Relaxed structures from a DFT study of P on Ge's site at the coherent twin boundary on (111) in Ge (Fd-3m)

They can include metastable forms, forms that only their symmetry keeps from distorting, and reference structures, such as a clean host or a free molecule. Many lattices were held, and may come from another functional. Learned potentials proposed many of the starting structures, and made any amorphous part.

A periodic cell with the fault and a point defect at one site (239 Ge and 1 P atoms, charge +1), relaxed in r2SCAN:
240
Lattice="12.0491 -6.9566 0 0 13.9131 0 0 0 32.8123" pbc="T T T"
Ge 0.001 0.001 0.019
Ge 6.017 -3.474 2.442
Ge 10.028 -3.497 2.433
P 0 -0.001 2.449
Ge 4.007 0.02 2.432
Ge 8.033 0 2.443
Ge 2.021 3.459 2.433
Ge 6.033 3.483 2.442
Ge 10.064 3.476 2.432
Ge 0 6.947 2.442
Ge 4.017 6.956 2.443
Ge 8.042 6.977 2.432
Ge 1.986 10.433 2.432
Ge 8.022 -4.631 3.275
Ge 6.012 -1.156 3.271
Ge 10.046 -1.172 3.272
Ge 1.987 -1.146 3.26
Ge 0.001 2.293 3.261
Ge 4.029 2.326 3.275
Ge 8.043 2.33 3.272
Ge 2.004 5.784 3.272
Ge 6.04 5.8 3.272
Ge 10.065 5.811 3.26
Ge 0.001 9.263 3.275
Ge 4.008 9.286 3.272
Ge 8.028 -4.636 5.728
Ge 6.023 -1.156 5.724
Ge 10.038 -1.163 5.724
Ge 1.986 -1.147 5.728
Ge 0 2.292 5.728
Ge 4.022 2.321 5.727
Ge 8.038 2.317 5.724
Ge 2.011 5.793 5.724
Ge 6.026 5.801 5.724
Ge 10.064 5.81 5.729
Ge 0 9.27 5.728
Ge 4.012 9.274 5.724
Ge 4.011 -2.315 6.529
Ge 8.03 -2.318 6.549
Ge 6.028 1.162 6.549
Ge 10.043 1.156 6.55
Ge 0.001 4.63 6.529
Ge 4.021 4.638 6.549
Ge 8.04 4.642 6.529
Ge 2.008 8.113 6.549
Ge 6.023 8.119 6.549
Ge 10.034 -5.792 6.558
Ge 2.018 1.164 6.558
Ge 0.001 11.585 6.559
Ge 10.042 -5.797 9.036
Ge 4.01 -2.315 9.015
Ge 8.032 -2.319 9.027
Ge 2.01 1.16 9.036
Ge 6.027 1.161 9.027
Ge 10.043 1.158 9.028
Ge 0.001 4.629 9.015
Ge 4.019 4.638 9.027
Ge 8.041 4.642 9.015
Ge 2.008 8.115 9.027
Ge 6.024 8.117 9.028
Ge 0.001 11.594 9.036
Ge 6.021 -1.16 9.843
Ge 10.043 -1.163 9.843
Ge 4.019 2.32 9.85
Ge 8.035 2.322 9.843
Ge 2.006 5.794 9.843
Ge 6.028 5.796 9.843
Ge 4.015 9.278 9.843
Ge 8.031 -4.637 9.85
Ge 2.008 -1.16 9.852
Ge 0.001 2.318 9.852
Ge 10.041 5.797 9.852
Ge 0 9.272 9.85
Ge 8.034 -4.637 12.306
Ge 2.01 -1.159 12.308
Ge 6.024 -1.16 12.301
Ge 10.044 -1.161 12.301
Ge 0.001 2.32 12.308
Ge 4.018 2.319 12.306
Ge 8.035 2.321 12.301
Ge 2.008 5.796 12.301
Ge 6.028 5.797 12.301
Ge 10.042 5.797 12.308
Ge 0.001 9.276 12.306
Ge 4.017 9.278 12.301
Ge 6.025 -3.478 13.121
Ge 10.041 -3.478 13.123
Ge 0.001 0 13.122
Ge 4.018 0 13.122
Ge 8.034 0 13.114
Ge 2.01 3.479 13.122
Ge 6.026 3.478 13.12
Ge 10.041 3.477 13.123
Ge 0.001 6.956 13.121
Ge 4.017 6.957 13.114
Ge 8.033 6.957 13.123
Ge 2.009 10.434 13.123
Ge 6.025 -3.478 15.58
Ge 10.042 -3.478 15.581
Ge 0.001 0 15.58
Ge 4.018 0 15.581
Ge 8.034 0 15.575
Ge 2.009 3.479 15.581
Ge 6.026 3.479 15.58
Ge 10.042 3.478 15.581
Ge 0.001 6.957 15.58
Ge 4.017 6.957 15.575
Ge 8.033 6.957 15.581
Ge 2.009 10.435 15.581
Ge 10.041 -5.797 16.397
Ge 4.017 -2.319 16.398
Ge 8.033 -2.318 16.396
Ge 2.009 1.159 16.397
Ge 6.026 1.159 16.396
Ge 10.041 1.159 16.397
Ge 0 4.638 16.398
Ge 4.017 4.639 16.396
Ge 8.033 4.638 16.398
Ge 2.009 8.115 16.397
Ge 6.024 8.116 16.397
Ge 0 11.594 16.397
Ge 10.041 -5.797 18.856
Ge 4.017 -2.318 18.856
Ge 8.033 -2.318 18.856
Ge 2.009 1.16 18.856
Ge 6.026 1.16 18.856
Ge 10.041 1.159 18.856
Ge 0.001 4.638 18.856
Ge 4.017 4.639 18.856
Ge 8.033 4.638 18.856
Ge 2.009 8.116 18.856
Ge 6.024 8.116 18.856
Ge 0.001 11.595 18.856
Ge 8.032 -4.638 19.671
Ge 2.008 -1.159 19.672
Ge 6.024 -1.16 19.673
Ge 10.041 -1.16 19.673
Ge 0 2.319 19.672
Ge 4.017 2.319 19.671
Ge 8.033 2.319 19.673
Ge 2.008 5.797 19.673
Ge 6.025 5.797 19.674
Ge 10.041 5.797 19.672
Ge 0 9.275 19.671
Ge 4.016 9.276 19.673
Ge 8.034 -4.637 22.128
Ge 2.009 -1.158 22.128
Ge 6.025 -1.159 22.13
Ge 10.042 -1.158 22.13
Ge 0.001 2.32 22.128
Ge 4.017 2.32 22.127
Ge 8.033 2.32 22.13
Ge 2.008 5.798 22.13
Ge 6.025 5.798 22.13
Ge 10.041 5.798 22.128
Ge 0.001 9.277 22.128
Ge 4.017 9.277 22.13
Ge 10.041 -3.478 22.949
Ge 0 0.001 22.946
Ge 4.016 0.001 22.949
Ge 8.033 0.001 22.949
Ge 2.008 3.478 22.949
Ge 10.041 3.479 22.949
Ge 4.016 6.957 22.949
Ge 8.033 6.958 22.949
Ge 2.007 10.436 22.949
Ge 6.026 -3.479 22.951
Ge 6.023 3.478 22.951
Ge 0 6.959 22.951
Ge 6.027 -3.48 25.432
Ge 10.041 -3.478 25.428
Ge -0.001 0.001 25.425
Ge 4.015 0 25.428
Ge 8.032 0.001 25.427
Ge 2.007 3.479 25.428
Ge 6.02 3.477 25.432
Ge 10.04 3.48 25.428
Ge -0.001 6.961 25.432
Ge 4.016 6.957 25.427
Ge 8.032 6.957 25.429
Ge 2.008 10.436 25.428
Ge 2.007 -1.158 26.247
Ge 6.025 -1.159 26.247
Ge 10.041 -1.158 26.247
Ge 0 2.319 26.248
Ge 8.033 2.32 26.247
Ge 2.008 5.799 26.247
Ge 6.024 5.798 26.247
Ge 10.042 5.799 26.248
Ge 4.017 9.276 26.247
Ge 8.038 -4.639 26.256
Ge 4.011 2.317 26.256
Ge 0 9.282 26.256
Ge 8.038 -4.641 28.716
Ge 2.009 -1.16 28.704
Ge 6.025 -1.16 28.701
Ge 10.04 -1.158 28.701
Ge -0.001 2.321 28.704
Ge 4.01 2.315 28.716
Ge 8.031 2.318 28.701
Ge 2.007 5.798 28.701
Ge 6.023 5.796 28.702
Ge 10.039 5.796 28.704
Ge -0.001 9.283 28.716
Ge 4.017 9.275 28.701
Ge 10.054 -5.804 29.533
Ge 4.018 -2.32 29.517
Ge 8.034 -2.318 29.52
Ge 1.995 1.153 29.533
Ge 6.025 1.158 29.519
Ge 10.04 1.161 29.519
Ge 0 4.64 29.518
Ge 4.015 4.639 29.52
Ge 8.031 4.637 29.517
Ge 2.009 8.117 29.519
Ge 6.024 8.115 29.519
Ge 0 11.61 29.533
Ge 10.031 -5.791 32.002
Ge 4.019 -2.321 31.974
Ge 8.027 -2.315 31.976
Ge 2.018 1.165 32.003
Ge 6.03 1.162 31.976
Ge 10.041 1.153 31.976
Ge 0 4.641 31.974
Ge 4.021 4.641 31.976
Ge 8.03 4.636 31.974
Ge 2.008 8.109 31.976
Ge 6.019 8.119 31.976
Ge 0 11.582 32.002
Ge 6.025 -3.478 32.798
Ge 10.039 -3.468 32.793
Ge 4.026 -0.003 32.793
Ge 8.033 0.001 32.8
Ge 2.01 3.489 32.793
Ge 6.025 3.479 32.798
Ge 10.034 3.472 32.793
Ge 0 6.957 32.798
Ge 4.017 6.957 32.8
Ge 8.024 6.954 32.792
Ge 2.016 10.428 32.793

A periodic cell with the fault and a point defect at one site (239 Ge and 1 P atoms, charge +1), relaxed in r2SCAN:
240
Lattice="12.0491 -6.9566 0 0 13.9131 0 0 0 32.8123" pbc="T T T"
Ge 10.064 -3.476 0.006
Ge 4.007 -0.02 0.005
Ge 1.987 3.48 0.006
Ge 10.029 3.497 0.005
Ge 8.044 6.936 0.006
Ge 2.022 10.453 0.005
Ge 0 -0.001 2.42
Ge 6.025 -3.479 2.452
Ge 10.034 -3.471 2.457
Ge 4.026 0.003 2.457
Ge 8.033 0 2.451
Ge 2.016 3.485 2.457
Ge 6.025 3.478 2.452
Ge 10.039 3.468 2.457
Ge 0 6.956 2.452
Ge 4.017 6.956 2.451
Ge 8.024 6.959 2.457
Ge 2.011 10.424 2.457
Ge 2.02 -1.166 3.248
Ge 0.001 2.332 3.248
Ge 10.031 5.791 3.248
Ge 8.032 -4.636 3.275
Ge 6.032 -1.162 3.274
Ge 10.041 -1.153 3.274
Ge 4.02 2.321 3.275
Ge 8.029 2.315 3.274
Ge 2.01 5.804 3.274
Ge 6.02 5.795 3.274
Ge 0.001 9.272 3.275
Ge 4.023 9.272 3.274
Ge 8.031 -4.637 5.729
Ge 1.995 -1.152 5.714
Ge 6.024 -1.158 5.727
Ge 10.039 -1.161 5.727
Ge 0 2.304 5.714
Ge 4.018 2.32 5.728
Ge 8.034 2.318 5.727
Ge 2.009 5.796 5.727
Ge 6.024 5.798 5.727
Ge 10.054 5.804 5.714
Ge 0 9.273 5.728
Ge 4.015 9.274 5.727
Ge 10.04 -5.796 6.547
Ge 4.011 -2.315 6.535
Ge 8.032 -2.319 6.549
Ge 2.011 1.16 6.547
Ge 6.026 1.16 6.549
Ge 10.042 1.158 6.549
Ge 0.001 4.631 6.535
Ge 4.018 4.638 6.549
Ge 8.04 4.641 6.535
Ge 2.008 8.115 6.55
Ge 6.025 8.117 6.55
Ge 0.001 11.593 6.546
Ge 10.042 -5.797 9.026
Ge 4.012 -2.316 9.018
Ge 8.032 -2.319 9.027
Ge 2.007 1.159 9.027
Ge 6.025 1.16 9.027
Ge 10.041 1.159 9.027
Ge 0 4.633 9.018
Ge 4.017 4.638 9.027
Ge 8.038 4.641 9.018
Ge 2.008 8.116 9.027
Ge 6.024 8.117 9.027
Ge 0 11.596 9.026
Ge 8.032 -4.638 9.847
Ge 2.007 -1.159 9.847
Ge 6.021 -1.16 9.844
Ge 10.042 -1.162 9.844
Ge -0.001 2.318 9.847
Ge 4.015 2.318 9.846
Ge 8.033 2.321 9.844
Ge 2.006 5.795 9.844
Ge 6.027 5.796 9.844
Ge 10.041 5.797 9.847
Ge -0.001 9.275 9.846
Ge 4.015 9.278 9.844
Ge 8.034 -4.638 12.303
Ge 2.009 -1.159 12.304
Ge 6.024 -1.16 12.301
Ge 10.043 -1.16 12.301
Ge 0 2.32 12.304
Ge 4.016 2.319 12.303
Ge 8.033 2.321 12.301
Ge 2.007 5.797 12.301
Ge 6.027 5.797 12.301
Ge 10.041 5.798 12.304
Ge 0 9.277 12.303
Ge 4.017 9.278 12.301
Ge 6.025 -3.478 13.119
Ge 10.041 -3.478 13.12
Ge 0 0 13.119
Ge 4.016 0 13.12
Ge 8.032 0 13.115
Ge 2.008 3.478 13.12
Ge 6.024 3.478 13.119
Ge 10.041 3.478 13.12
Ge 0 6.957 13.119
Ge 4.016 6.957 13.115
Ge 8.032 6.957 13.12
Ge 2.008 10.435 13.12
Ge 6.025 -3.478 15.578
Ge 10.041 -3.478 15.579
Ge 0 0 15.578
Ge 4.017 0 15.579
Ge 8.033 0 15.575
Ge 2.008 3.479 15.579
Ge 6.024 3.479 15.578
Ge 10.041 3.479 15.579
Ge 0 6.958 15.578
Ge 4.016 6.957 15.575
Ge 8.033 6.957 15.579
Ge 2.008 10.435 15.579
Ge 10.04 -5.797 16.395
Ge 4.016 -2.319 16.395
Ge 8.032 -2.318 16.395
Ge 2.007 1.16 16.395
Ge 6.024 1.159 16.395
Ge 10.039 1.159 16.395
Ge -0.001 4.638 16.395
Ge 4.015 4.639 16.395
Ge 8.032 4.638 16.395
Ge 2.008 8.116 16.395
Ge 6.023 8.115 16.395
Ge -0.001 11.594 16.395
Ge 10.041 -5.797 18.854
Ge 4.017 -2.319 18.854
Ge 8.033 -2.318 18.854
Ge 2.008 1.159 18.854
Ge 6.025 1.159 18.854
Ge 10.04 1.16 18.854
Ge 0 4.639 18.854
Ge 4.016 4.639 18.855
Ge 8.032 4.638 18.854
Ge 2.009 8.116 18.854
Ge 6.024 8.115 18.854
Ge 0 11.595 18.854
Ge 8.032 -4.638 19.669
Ge 2.008 -1.16 19.67
Ge 6.024 -1.161 19.672
Ge 10.041 -1.159 19.672
Ge -0.001 2.319 19.67
Ge 4.016 2.319 19.669
Ge 8.031 2.319 19.672
Ge 2.007 5.798 19.672
Ge 6.024 5.796 19.672
Ge 10.04 5.797 19.67
Ge -0.001 9.275 19.669
Ge 4.016 9.276 19.672
Ge 8.034 -4.638 22.125
Ge 2.01 -1.159 22.126
Ge 6.026 -1.161 22.129
Ge 10.043 -1.157 22.129
Ge 0.001 2.32 22.126
Ge 4.016 2.319 22.125
Ge 8.032 2.32 22.129
Ge 2.008 5.799 22.129
Ge 6.025 5.796 22.129
Ge 10.041 5.797 22.126
Ge 0.001 9.277 22.125
Ge 4.019 9.276 22.129
Ge 10.04 -3.478 22.947
Ge 0 0 22.943
Ge 4.017 0 22.947
Ge 8.032 0 22.948
Ge 2.008 3.479 22.947
Ge 10.041 3.478 22.947
Ge 4.016 6.957 22.948
Ge 8.032 6.957 22.947
Ge 2.008 10.434 22.947
Ge 6.028 -3.48 22.952
Ge 6.021 3.476 22.952
Ge 0 6.96 22.952
Ge 6.031 -3.482 25.433
Ge 10.041 -3.477 25.426
Ge 0 0 25.422
Ge 4.018 -0.001 25.426
Ge 8.033 0 25.426
Ge 2.008 3.48 25.426
Ge 6.018 3.475 25.433
Ge 10.039 3.477 25.426
Ge 0 6.963 25.433
Ge 4.016 6.956 25.426
Ge 8.031 6.956 25.426
Ge 2.01 10.433 25.426
Ge 2.01 -1.159 26.239
Ge 6.027 -1.161 26.248
Ge 10.042 -1.157 26.248
Ge 0.001 2.32 26.239
Ge 8.031 2.318 26.248
Ge 2.009 5.8 26.248
Ge 6.024 5.796 26.248
Ge 10.041 5.797 26.239
Ge 4.02 9.275 26.248
Ge 8.043 -4.643 26.258
Ge 4.008 2.314 26.258
Ge 0.001 9.286 26.258
Ge 8.039 -4.642 28.721
Ge 2.016 -1.164 28.693
Ge 6.027 -1.162 28.702
Ge 10.041 -1.157 28.702
Ge 0 2.328 28.693
Ge 4.011 2.315 28.721
Ge 8.03 2.317 28.702
Ge 2.008 5.8 28.702
Ge 6.022 5.795 28.702
Ge 10.033 5.792 28.693
Ge 0 9.282 28.721
Ge 4.019 9.274 28.702
Ge 10.064 -5.81 29.519
Ge 4.022 -2.322 29.52
Ge 8.037 -2.318 29.523
Ge 1.987 1.146 29.519
Ge 6.024 1.156 29.523
Ge 10.039 1.163 29.523
Ge 0.001 4.643 29.52
Ge 4.013 4.638 29.523
Ge 8.029 4.635 29.52
Ge 2.011 8.119 29.523
Ge 6.027 8.112 29.523
Ge 0.001 11.62 29.518
Ge 10.065 -5.81 31.992
Ge 4.028 -2.326 31.976
Ge 8.042 -2.33 31.978
Ge 1.985 1.146 31.991
Ge 6.011 1.157 31.978
Ge 10.046 1.172 31.978
Ge 4.008 4.627 31.978
Ge 8.022 4.631 31.976
Ge 0 4.651 31.976
Ge 2.004 8.128 31.978
Ge 6.039 8.113 31.978
Ge 0 11.621 31.99
Ge 6.034 -3.483 32.808
P 0.001 0 32.803
Ge 8.033 0 32.808
Ge 6.017 3.474 32.808
Ge 0.001 6.966 32.808
Ge 4.017 6.957 32.808
